Relaxed crystal structures

Mg8MoSn7Sb16 (P-4), relaxed in r2SCAN+rVV10:
{"group": "P-4", "cell": {"a": 9.222, "c": 12.781}, "sites": [["Mg", "1a", 0, 0, 0], ["Mg", "1c", 0.5, 0.5, 0], ["Mg", "2g", 0, 0.5, 0.496], ["Mg", "4h", 0.2447, 0.248, 0.2549], ["Mo", "1b", 0, 0, 0.5], ["Sn", "1d", 0.5, 0.5, 0.5], ["Sn", "2g", 0, 0.5, 0.001], ["Sn", "4h", 0.2497, 0.2526, 0.7504], ["Sb", "4h", 0.2497, 0.0018, 0.125], ["Sb", "4h", 0.7493, 0.504, 0.127], ["Sb", "4h", 0.2373, 0.0067, 0.6185], ["Sb", "4h", 0.7521, 0.4977, 0.6236]]}

Mg7MoSn8Sb16 (P-4), relaxed in r2SCAN+rVV10:
{"group": "P-4", "cell": {"a": 9.182, "c": 12.917}, "sites": [["Mo", "1a", 0, 0, 0], ["Mg", "1c", 0.5, 0.5, 0], ["Mg", "2g", 0, 0.5, 0.5018], ["Mg", "4h", 0.2463, 0.2532, 0.2482], ["Sn", "1b", 0, 0, 0.5], ["Sn", "1d", 0.5, 0.5, 0.5], ["Sn", "2g", 0, 0.5, 0.0023], ["Sn", "4h", 0.2463, 0.2468, 0.7498], ["Sb", "4h", 0.2336, 0.0043, 0.1173], ["Sb", "4h", 0.7483, 0.497, 0.1257], ["Sb", "4h", 0.2518, -0.0023, 0.6233], ["Sb", "4h", 0.7518, 0.4978, 0.6274]]}

Mg8MoSn7Sb15Te (P1), relaxed in r2SCAN+rVV10:
{"group": "P1", "cell": {"a": 9.229, "b": 9.186, "c": 12.838, "alpha": 89.44, "beta": 88.99, "gamma": 89.14}, "sites": [["Mg", "1a", 0, 0, 0], ["Mg", "1a", 0.4992, 0.5041, 0.0029], ["Mg", "1a", -0.0072, 0.5033, 0.4925], ["Mg", "1a", 0.5076, 0.0029, 0.5045], ["Mg", "1a", 0.2398, 0.2494, 0.2577], ["Mg", "1a", 0.2527, 0.7589, 0.7486], ["Mg", "1a", 0.7381, 0.7471, 0.2502], ["Mg", "1a", 0.7602, 0.2391, 0.741], ["Mo", "1a", 1.0221, -0.0078, 0.5026], ["Sn", "1a", 0.5003, 0.5042, 0.4992], ["Sn", "1a", -0.0017, 0.5034, 0.0017], ["Sn", "1a", 0.4962, 0.0029, 1.0018], ["Sn", "1a", 0.2607, 0.2787, 0.7619], ["Sn", "1a", 0.2353, 0.7503, 0.2529], ["Sn", "1a", 0.7496, 0.7518, 0.7473], ["Sn", "1a", 0.7496, 0.2447, 0.2521], ["Sb", "1a", 0.2433, 0.0045, 0.1275], ["Sb", "1a", -0.0018, 0.7531, 0.8724], ["Sb", "1a", 0.7471, 0.9972, 0.1239], ["Sb", "1a", 0.9999, 0.2533, 0.8755], ["Sb", "1a", 0.7452, 0.4987, 0.1269], ["Sb", "1a", 0.5158, 0.2562, 0.8767], ["Sb", "1a", 0.246, 0.4979, 0.1279], ["Sb", "1a", 0.4975, 0.7538, 0.8748], ["Te", "1a", 0.2537, 1.0256, 0.6327], ["Sb", "1a", -0.0206, 0.7666, 0.3768], ["Sb", "1a", 0.7689, 0.9937, 0.6114], ["Sb", "1a", 0.9896, 0.2335, 0.3873], ["Sb", "1a", 0.7477, 0.4984, 0.6248], ["Sb", "1a", 0.4941, 0.2521, 0.3763], ["Sb", "1a", 0.2424, 0.5125, 0.6194], ["Sb", "1a", 0.4867, 0.7582, 0.3757]]}

Mg8MoSn7Sb15Te (P1), relaxed in r2SCANh:
{"group": "P1", "cell": {"a": 9.239, "b": 9.221, "c": 12.834, "alpha": 89.94, "beta": 89.88, "gamma": 89.93}, "sites": [["Mg", "1a", 0, 0, 0], ["Mg", "1a", 0.5013, 0.5032, -0.0003], ["Mg", "1a", -0.0038, 0.4997, 0.4936], ["Mg", "1a", 0.5039, 0.0041, 0.5006], ["Mg", "1a", 0.2434, 0.2505, 0.2535], ["Mg", "1a", 0.2476, 0.7515, 0.7466], ["Mg", "1a", 0.7544, 0.7533, 0.2554], ["Mg", "1a", 0.7531, 0.2478, 0.743], ["Mo", "1a", 0.0037, -0.0003, 0.5009], ["Sn", "1a", 0.5008, 0.5022, 0.4981], ["Sn", "1a", -0.0003, 0.5029, 0], ["Sn", "1a", 0.4994, -0.0004, 0.0006], ["Sn", "1a", 0.2545, 0.2628, 0.756], ["Sn", "1a", 0.2476, 0.7499, 0.2492], ["Sn", "1a", 0.7478, 0.7534, 0.7471], ["Sn", "1a", 0.7522, 0.251, 0.2502], ["Sb", "1a", 0.2488, 0.0022, 0.1252], ["Sb", "1a", -0.0016, 0.7521, 0.8725], ["Sb", "1a", 0.7499, 0.9998, 0.125], ["Sb", "1a", 0.998, 0.2511, 0.8746], ["Sb", "1a", 0.7497, 0.5055, 0.1266], ["Sb", "1a", 0.5092, 0.2507, 0.8753], ["Sb", "1a", 0.2505, 0.4975, 0.1247], ["Sb", "1a", 0.4958, 0.752, 0.8721], ["Te", "1a", 0.2374, 0.0098, 0.6207], ["Sb", "1a", 0.0053, 0.7678, 0.3841], ["Sb", "1a", 0.7681, 0.9992, 0.6149], ["Sb", "1a", 0.9956, 0.2319, 0.3848], ["Sb", "1a", 0.7498, 0.5014, 0.6229], ["Sb", "1a", 0.4977, 0.2522, 0.3734], ["Sb", "1a", 0.2469, 0.5024, 0.6197], ["Sb", "1a", 0.4983, 0.7543, 0.3751]]}

Mg8TcSn7Sb16 (P-4), relaxed in r2SCAN+rVV10:
{"group": "P-4", "cell": {"a": 9.215, "c": 12.736}, "sites": [["Mg", "1a", 0, 0, 0], ["Mg", "1c", 0.5, 0.5, 0], ["Mg", "2g", 0, 0.5, 0.4964], ["Mg", "4h", 0.2452, 0.2468, 0.255], ["Tc", "1b", 0, 0, 0.5], ["Sn", "1d", 0.5, 0.5, 0.5], ["Sn", "2g", 0, 0.5, 0.0014], ["Sn", "4h", 0.2489, 0.2501, 0.7484], ["Sb", "4h", 0.2497, 0.0012, 0.1249], ["Sb", "4h", 0.7495, 0.5037, 0.1281], ["Sb", "4h", 0.2302, 0.0043, 0.6142], ["Sb", "4h", 0.7521, 0.4979, 0.6234]]}

Mg8MoSn7Sb15I (P1), relaxed in r2SCAN+rVV10:
{"group": "P1", "cell": {"a": 9.238, "b": 9.21, "c": 12.933, "alpha": 89.32, "beta": 89.04, "gamma": 90.96}, "sites": [["Mg", "1a", 0, 0, 0], ["Mg", "1a", 0.4962, 0.5032, 0.0012], ["Mg", "1a", -0.0033, 0.495, 0.49], ["Mg", "1a", 0.5328, -0.0163, 0.4871], ["Mg", "1a", 0.232, 0.2402, 0.2539], ["Mg", "1a", 0.2553, 0.7084, 0.7558], ["Mg", "1a", 0.7573, 0.7469, 0.2479], ["Mg", "1a", 0.7611, 0.2405, 0.7446], ["Mo", "1a", 0.0162, -0.0022, 0.4937], ["Sn", "1a", 0.5005, 0.4914, 0.4993], ["Sn", "1a", -0.0046, 0.4996, -0.0001], ["Sn", "1a", 0.4994, 0.0001, -0.0023], ["Sn", "1a", 0.2623, 0.2427, 0.7595], ["Sn", "1a", 0.247, 0.7414, 0.2493], ["Sn", "1a", 0.7563, 0.7476, 0.7443], ["Sn", "1a", 0.7347, 0.2471, 0.2452], ["Sb", "1a", 0.2481, -0.0053, 0.1243], ["Sb", "1a", 0.0024, 0.7521, 0.8725], ["Sb", "1a", 0.7456, 0.9965, 0.1226], ["Sb", "1a", 1.0021, 0.251, 0.8757], ["Sb", "1a", 0.7423, 0.5023, 0.1237], ["Sb", "1a", 0.5171, 0.2561, 0.8769], ["Sb", "1a", 0.243, 0.4907, 0.1253], ["Sb", "1a", 0.5041, 0.7504, 0.8717], ["I", "1a", 0.2644, -0.0572, 0.6064], ["Sb", "1a", -0.0032, 0.7586, 0.3763], ["Sb", "1a", 0.7739, 0.9966, 0.6134], ["Sb", "1a", 0.9735, 0.233, 0.3767], ["Sb", "1a", 0.7509, 0.4945, 0.6221], ["Sb", "1a", 0.4847, 0.2409, 0.3752], ["Sb", "1a", 0.243, 0.4784, 0.6186], ["Sb", "1a", 0.5025, 0.7364, 0.367]]}

Mg7MoInSn7Sb16 (P1), relaxed in r2SCAN+rVV10:
{"group": "P1", "cell": {"a": 9.233, "b": 9.245, "c": 12.795, "alpha": 89.82, "beta": 89.91, "gamma": 90.02}, "sites": [["Mo", "1a", 0.0003, -0.0016, 0.0001], ["Mg", "1a", 0.5032, 0.497, -0.0014], ["Mg", "1a", 0.0035, 0.5023, 0.4998], ["Mg", "1a", 0.4974, -0.0028, 0.5013], ["Mg", "1a", 0.2491, 0.2509, 0.249], ["Mg", "1a", 0.2514, 0.7516, 0.7476], ["Mg", "1a", 0.7532, 0.7522, 0.2473], ["Mg", "1a", 0.7543, 0.2465, 0.7548], ["Sn", "1a", 0.003, -0.0023, 0.5005], ["Sn", "1a", 0.4981, 0.5015, 0.5015], ["Sn", "1a", -0.0007, 0.4971, 0.0059], ["Sn", "1a", 0.5028, 0.004, 0.9911], ["In", "1a", 0.2514, 0.2465, 0.748], ["Sn", "1a", 0.2488, 0.7514, 0.2492], ["Sn", "1a", 0.7513, 0.7523, 0.7492], ["Sn", "1a", 0.7532, 0.2507, 0.2516], ["Sb", "1a", 0.2457, 0.0022, 0.1166], ["Sb", "1a", 0.0017, 0.7546, 0.8818], ["Sb", "1a", 0.7571, 1.0022, 0.1178], ["Sb", "1a", 1.0045, 0.2412, 0.884], ["Sb", "1a", 0.7475, 0.5014, 0.1278], ["Sb", "1a", 0.501, 0.2544, 0.8711], ["Sb", "1a", 0.2539, 0.5012, 0.1251], ["Sb", "1a", 0.5006, 0.7478, 0.8741], ["Sb", "1a", 0.2499, 0.9982, 0.6251], ["Sb", "1a", 0.9978, 0.7503, 0.3734], ["Sb", "1a", 0.7503, 0.0027, 0.6239], ["Sb", "1a", 0.0029, 0.2502, 0.3767], ["Sb", "1a", 0.7538, 0.4982, 0.6263], ["Sb", "1a", 0.4995, 0.2478, 0.3755], ["Sb", "1a", 0.2473, 0.5006, 0.6273], ["Sb", "1a", 0.503, 0.7525, 0.3721]]}
